Relaxed point defects in RaPtSi3 (I4mm)

Each is one defect in a periodic cell, named by the atoms that it adds and removes. Nearby atoms may have rearranged, and its site needn't be the most stable one. Unless it was free, the lattice is the bulk crystal's, which may come from another functional.

One Ra vacancy (Pt10Ra9Si30), relaxed in r2SCAN:
49
Lattice="-8.9328 4.4664 0 -6.6996 -6.6996 -5.2064 -11.166 -6.6996 5.2064" pbc="T T T"
Si -8.844 -4.559 -4.171
Si -13.497 -4.39 -4.173
Si -8.906 -6.71 -2.817
Si -6.706 -4.499 -2.813
Si -15.644 -4.437 -2.843
Si -13.418 -2.256 -2.809
Si -11.128 -8.954 -2.662
Si -13.389 -6.663 -2.69
Si -17.886 -6.629 -2.687
Si -11.142 -4.467 -2.713
Si -8.946 -2.303 -2.713
Si -11.186 0.02 -2.677
Pt -15.633 -2.244 -1.838
Pt -11.129 -6.69 -1.693
Pt -15.634 -6.64 -1.734
Pt -11.189 -2.252 -1.695
Pt -6.722 -2.29 -1.689
Pt -20.06 -6.661 -1.546
Pt -11.163 2.223 -1.533
Ra -8.944 -0.063 -0.067
Ra -22.321 -8.93 -0.037
Ra -17.817 -8.882 -0.031
Ra -13.403 -8.856 0.011
Ra -8.903 -4.531 0.004
Ra -17.798 -4.389 0.015
Ra -13.421 -4.446 -0.006
Ra -13.449 -0.058 -0.035
Ra -4.504 -0.032 -0.039
Si -11.085 2.304 1.016
Si -15.696 -11.25 1.067
Si -20.107 -6.689 1.186
Si -11.176 -6.69 1.247
Si -6.708 -2.259 1.277
Si -11.158 -2.223 1.275
Si -15.63 -6.674 1.378
Si -15.583 -2.227 1.518
Si -15.615 -8.965 2.566
Si -17.892 -6.686 2.568
Si -13.329 -2.24 2.631
Si -8.936 -2.247 2.568
Si -13.252 -6.7 2.712
Si -11.164 -4.649 2.71
Si -15.632 -4.463 2.674
Si -20.117 -4.314 2.67
Si -15.633 0.041 2.657
Si -18.13 -2.226 2.783
Pt -17.92 -4.467 3.699
Pt -13.361 -4.488 3.714
Pt -8.955 -4.452 3.713

One Pt vacancy (Pt9Ra10Si30), relaxed in r2SCAN:
49
Lattice="-8.9328 4.4664 0 -6.6996 -6.6996 -5.2064 -11.166 -6.6996 5.2064" pbc="T T T"
Ra -15.644 -2.231 -5.067
Si -13.212 -4.431 -4.091
Si -8.869 -4.285 -4.098
Si -17.926 -6.679 -2.772
Si -6.725 -4.253 -2.8
Si -13.183 -2.289 -2.778
Si -11.17 -8.963 -2.713
Si -9.049 -7.272 -2.682
Si -13.385 -6.662 -2.709
Si -16.183 -4.533 -2.701
Si -11.102 -4.469 -2.697
Si -8.889 -2.186 -2.677
Si -11.174 0 -2.649
Pt -15.663 -6.7 -1.814
Pt -20.073 -6.664 -1.655
Pt -11.172 -6.732 -1.651
Pt -11.099 -2.25 -1.591
Pt -6.695 -2.207 -1.566
Pt -11.17 2.213 -1.574
Ra -22.254 -8.824 -0.075
Ra -17.765 -8.763 -0.069
Ra -8.854 -4.626 -0.112
Ra -13.538 -4.437 -0.099
Ra -13.558 -0.182 -0.109
Ra -13.406 -8.857 0
Ra -8.911 0 -0.038
Ra -4.417 0.003 -0.024
Ra -17.85 -4.481 0.142
Si -11.32 2.065 0.919
Si -11.108 -2.28 1.099
Si -6.678 -2.214 1.131
Si -15.651 -11.162 1.171
Si -11.189 -6.653 1.237
Si -20.089 -6.662 1.265
Si -15.599 -6.678 1.451
Si -15.672 -2.251 1.605
Si -11.155 -4.438 2.54
Si -8.876 -2.274 2.462
Si -15.626 -8.959 2.591
Si -17.856 -6.665 2.639
Si -13.318 -6.676 2.615
Si -20.102 -4.412 2.619
Si -13.323 -2.255 2.587
Si -15.655 0.086 2.591
Si -15.597 -4.459 2.72
Si -17.956 -2.212 2.683
Pt -8.957 -4.412 3.638
Pt -17.882 -4.439 3.743
Pt -13.316 -4.444 3.695

One Si vacancy (Pt10Ra10Si29), relaxed in r2SCAN:
49
Lattice="-8.9328 4.4664 0 -6.6996 -6.6996 -5.2064 -11.166 -6.6996 5.2064" pbc="T T T"
Si -13.395 -4.456 -4.089
Si -8.967 -4.421 -4.03
Si -9.016 -6.727 -2.682
Si -15.639 -4.543 -2.727
Si -11.178 -4.455 -2.666
Si -6.702 -4.407 -2.702
Si -13.312 -2.233 -2.731
Si -8.931 -2.245 -2.682
Si -11.165 -0.012 -2.676
Si -11.21 -8.939 -2.608
Si -17.866 -6.732 -2.646
Si -13.408 -6.629 -2.648
Pt -15.624 -2.246 -1.94
Pt -20.077 -6.689 -1.551
Pt -15.623 -6.715 -1.643
Pt -11.203 -6.683 -1.59
Pt -11.146 -2.242 -1.626
Pt -6.689 -2.225 -1.617
Pt -11.185 2.21 -1.579
Ra -22.311 -8.921 -0.162
Ra -17.775 -8.921 0.038
Ra -8.858 -4.549 -0.013
Ra -17.798 -4.398 -0.003
Ra -13.484 -4.372 0.002
Ra -13.478 -0.103 0.006
Ra -8.931 -0.021 -0.049
Ra -0.098 0.013 -0.007
Ra -13.397 -8.863 0.064
Ra -4.482 -0.068 0.056
Si -15.592 -11.196 1.147
Si -20.08 -6.689 1.162
Si -15.635 -6.707 1.223
Si -11.217 -6.664 1.201
Si -11.102 -2.255 1.19
Si -6.708 -2.225 1.183
Si -11.2 2.166 1.175
Si -15.618 -8.994 2.588
Si -17.82 -6.683 2.571
Si -13.498 -6.7 2.595
Si -20.109 -4.422 2.563
Si -11.157 -4.441 2.561
Si -18.21 -2.226 2.641
Si -8.842 -2.247 2.56
Si -15.645 -4.787 2.665
Si -6.682 -4.131 2.655
Si -13.031 -2.221 2.656
Pt -17.874 -4.453 3.635
Pt -13.401 -4.456 3.619
Pt -8.925 -4.463 3.623
